Relaxed surfaces of Ba4TiN4 (P-1)

Miller indices refer to the conventional cell with roughly a = 6.8 Å, b = 6.9 Å, c = 9.7 Å, alpha = 72.4°, beta = 80.3°, gamma = 66.1°. A slab's termination, or an adsorbate's site, needn't be the most stable one. Unless it was free, the lattice is the bulk crystal's, which may come from another functional.

A (101) slab (24 Ba, 24 N and 6 Ti atoms), relaxed in r2SCAN with the first 18 atoms held:
54
Lattice="6.7898 0 0 0.2197 10.6885 0 0 0 30.7723" pbc="T T F"
Ba 5.448 7.828 13.159
Ba 2.895 2.545 13.657
N 4.195 10.071 13.748
N 3.841 5.167 13.875
Ba 6.478 4.169 14.192
Ba 1.64 9.219 14.294
N 1.113 6.657 14.612
N 5.562 1.71 14.934
Ti 2.576 5.572 15.32
Ti 4.733 0.015 15.452
N 1.746 3.877 15.838
N 6.416 9.619 16.16
Ba 5.888 7.057 16.478
Ba 0.83 1.418 16.58
N 3.468 0.421 16.897
N 3.333 6.205 17.024
Ba 4.414 3.042 17.115
Ba 2.08 8.448 17.614
Ba 0.511 0.461 8.232
Ba 0.829 5.779 8.307
Ba 4.05 2.384 8.391
Ba 4.166 7.843 8.413
N 1.721 8.421 9.137
N 6.475 3.146 9.175
N 5.618 9.862 9.369
N 2.625 4.432 9.462
N 2.218 1.441 9.973
Ti 1.352 3.14 10.202
N 5.919 6.912 10.237
Ti 6.872 8.608 10.165
Ba 5.063 4.613 10.947
Ba 3.161 9.966 10.996
N 0.582 9.234 11.916
N 0.89 3.638 11.993
Ba 1.969 6.113 11.956
Ba 6.01 0.85 12.097
Ba 1.298 4.737 18.675
N 6.419 1.95 18.78
Ba 5.559 10.163 18.817
N 0.157 7.042 18.856
Ba 2.246 0.974 19.826
Ba 4.368 6.31 19.776
N 1.609 9.364 20.535
Ti 5.956 2.447 20.57
Ti 0.657 7.668 20.607
N 5.091 4.146 20.799
N 4.684 1.155 21.311
N 1.91 6.413 21.403
N 0.834 2.441 21.598
N 5.807 7.855 21.636
Ba 3.259 3.203 22.381
Ba 3.362 8.433 22.359
Ba 6.798 5.126 22.54
Ba 6.699 10.497 22.465

A (10-1) slab (24 Ba, 24 N and 6 Ti atoms), relaxed in r2SCAN:
54
Lattice="6.7898 0 0 -1.1065 11.3903 0 0 0 29.7361" pbc="T T F"
Ba 5.729 3.778 8.073
Ba 2.164 7.026 8.132
Ba 5.279 9.768 8.282
N -0.081 1.116 8.392
N 4.66 6.323 8.746
Ba 2.093 2.195 8.979
N 0.789 5.174 9.345
N 0.33 8.331 9.645
Ti -0.559 6.594 9.826
Ti 6.003 1.078 10.136
N 4.789 2.604 10.385
N 4.181 10.67 10.399
Ba 3.456 4.925 10.738
Ba 1.504 10.466 10.826
N 0.919 1.472 11.14
N 5.614 6.33 11.641
Ba 0.043 3.895 12.004
Ba 5.132 8.936 12.007
Ba 3.102 1.961 12.911
Ba 1.527 7.205 12.914
N 2.64 4.669 13.297
N 0.887 9.966 13.407
Ba 0.013 0.516 13.592
Ba 4.728 5.941 14.192
N 3.52 8.546 14.504
Ti 2.353 10.127 14.711
N 4.34 0.492 14.855
N 0.904 2.692 14.881
Ti 1.784 4.447 15.025
N 0.617 6.028 15.232
Ba -0.59 8.633 15.544
Ba 5.231 2.667 16.144
N 3.251 4.608 16.329
N 1.497 9.905 16.439
Ba 2.142 1.223 16.825
Ba 2.61 7.369 16.822
Ba 5.795 5.638 17.729
Ba 4.095 10.679 17.732
N 5.313 8.244 18.095
N 4.325 1.712 18.596
Ba 2.633 4.109 18.91
Ba 0.682 9.649 18.998
N -0.043 3.904 19.337
N 0.455 0.579 19.351
Ti 6.031 2.106 19.6
Ti 4.696 7.98 19.91
N 3.807 6.243 20.091
N 3.348 9.4 20.391
Ba 3.151 0.988 20.758
N -0.522 8.251 20.99
N 5.325 2.068 21.345
Ba 5.648 4.807 21.454
Ba 1.973 7.548 21.604
Ba 5.198 10.796 21.663

A (110) slab (16 Ba, 16 N and 4 Ti atoms), relaxed in r2SCAN with the first 14 atoms held:
36
Lattice="7.3549 0 0 1.1018 9.5844 0 0 0 26.3898" pbc="T T F"
N 2.904 3.937 11.243
N 6.017 4.16 11.647
N 3.931 6.787 11.648
Ba 0.813 2.37 12.022
N 7.715 9.51 12.061
Ba 4.526 1.861 12.198
Ba 6.097 7.695 13.076
Ba 2.635 8.531 13.314
Ba 3.104 4.78 14.191
N 1.016 6.716 14.329
Ba 6.817 4.271 14.367
N 1.613 2.481 14.742
N 4.801 9.438 14.741
N 4.726 2.704 15.146
Ba 6.419 7.175 7.981
Ba 3.017 2.502 8.934
Ba 6.526 3.159 8.965
N 4.944 5.357 9.008
Ba 3.425 8.145 9.418
N 5.179 1.042 9.511
N 8.197 7.76 9.464
N 0.988 1.041 9.785
Ti 7.843 9.568 10.164
Ti 4.484 5.107 10.874
Ba 1.127 5.957 11.306
Ba 6.503 0.684 15.084
Ti 3.146 1.534 15.515
Ti 0.889 6.657 16.226
N 6.642 5.6 16.604
N 2.451 5.599 16.878
N 7.889 8.466 16.926
Ba 5.307 8.08 16.972
N 2.685 1.284 17.382
Ba 1.104 3.482 17.424
Ba 4.613 4.139 17.456
Ba 2.313 9.05 18.408
